Relaxed structures: Cs2RbRhF6

In Cs2RbRhF6, every Rh atom was replaced by Al, Ga or In. Each began in the structure of Cs2RbRhF6, and the atoms and the lattice relaxed within its symmetry.

Cs2RbRhF6 (R-3), relaxed in vdW-DF (SIESTA):
{"group": "R-3", "cell": {"a": 6.694, "c": 16.111}, "sites": [["Cs", "6c", 0, 0, 0.2509], ["F", "18f", 0.0477, 0.4902, 0.2396], ["Rb", "3a", 0, 0, 0], ["Rh", "3b", 0, 0, 0.5]]}

Cs2RbAlF6 (Fm-3m), relaxed in PBEsol (our DFT code):
{"group": "Fm-3m", "cell": {"a": 9.0}, "sites": [["Al", "4b", 0, 0, 0.5], ["Cs", "8c", 0.25, 0.25, 0.25], ["F", "24e", 0, 0, 0.2968], ["Rb", "4a", 0, 0, 0]]}

Cs2RbAlF6 (started in Fm-3m), relaxed in SCAN+rVV10 (VASP):
{"group": "R-3m", "cell": {"a": 6.328, "c": 15.497}, "sites": [["Al", "3b", 0, 0, 0.5], ["Cs", "6c", 0, 0, 0.2501], ["F", "18h", 0.0629, 0.5315, 0.2343], ["Rb", "3a", 0, 0, 0]]}

Cs2RbAlF6 (started in Fm-3m), relaxed in vdW-DF (SIESTA):
{"group": "R-3m", "cell": {"a": 6.525, "c": 15.977}, "sites": [["Al", "3b", 0, 0, 0.5], ["Cs", "6c", 0, 0, 0.25], ["F", "18h", 0.0615, 0.5307, 0.2347], ["Rb", "3a", 0, 0, 0]]}

Cs2RbGaF6 (R-3), relaxed in vdW-DF (SIESTA):
{"group": "R-3", "cell": {"a": 6.615, "c": 16.156}, "sites": [["Cs", "6c", 0, 0, 0.2502], ["F", "18f", 0.0533, 0.5146, 0.237], ["Ga", "3b", 0, 0, 0.5], ["Rb", "3a", 0, 0, 0]]}

Cs2RbInF6 (R-3), relaxed in SCAN+rVV10 (VASP):
{"group": "R-3", "cell": {"a": 6.699, "c": 15.856}, "sites": [["Cs", "6c", 0, 0, 0.2512], ["F", "18f", 0.0457, 0.4735, 0.2421], ["In", "3b", 0, 0, 0.5], ["Rb", "3a", 0, 0, 0]]}

Cs2RbInF6 (R-3), relaxed in r2SCAN (our DFT code):
{"group": "R-3", "cell": {"a": 6.745, "c": 16.089}, "sites": [["Cs", "6c", 0, 0, 0.2517], ["F", "18f", 0.047, 0.4761, 0.2412], ["In", "3b", 0, 0, 0.5], ["Rb", "3a", 0, 0, 0]]}

Cs2RbInF6 (R-3), relaxed in vdW-DF (SIESTA):
{"group": "R-3", "cell": {"a": 6.874, "c": 16.274}, "sites": [["Cs", "6c", 0, 0, 0.2516], ["F", "18f", 0.0459, 0.4659, 0.2423], ["In", "3b", 0, 0, 0.5], ["Rb", "3a", 0, 0, 0]]}

Cs2RbAlF6 (R-3), held on the lattice of Cs2RbRhF6, relaxed in PBEsol (our DFT code):
{"group": "R-3", "cell": {"a": 6.523, "c": 15.824}, "sites": [["Al", "3b", 0, 0, 0.5], ["Cs", "6c", 0, 0, 0.2507], ["F", "18f", 0.0671, 0.5335, 0.2339], ["Rb", "3a", 0, 0, 0]]}

Cs2RbAlF6 (started in R-3), held on the lattice of Cs2RbRhF6, relaxed in SCAN+rVV10 (VASP):
{"group": "R-3m", "cell": {"a": 6.473, "c": 15.869}, "sites": [["Al", "3b", 0, 0, 0.5], ["Cs", "6c", 0, 0, 0.25], ["F", "18h", 0.0669, 0.5334, 0.2332], ["Rb", "3a", 0, 0, 0]]}

Cs2RbAlF6 (started in R-3), held on the lattice of Cs2RbRhF6, relaxed in r2SCAN (our DFT code):
{"group": "R-3m", "cell": {"a": 6.539, "c": 16.03}, "sites": [["Al", "3b", 0, 0, 0.5], ["Cs", "6c", 0, 0, 0.25], ["F", "18h", 0.0686, 0.5343, 0.2328], ["Rb", "3a", 0, 0, 0]]}

Cs2RbAlF6 (started in R-3), held on the lattice of Cs2RbRhF6, relaxed in vdW-DF (SIESTA):
{"group": "R-3m", "cell": {"a": 6.698, "c": 16.083}, "sites": [["Al", "3b", 0, 0, 0.5], ["Cs", "6c", 0, 0, 0.2509], ["F", "18h", 0.0663, 0.5332, 0.2347], ["Rb", "3a", 0, 0, 0]]}
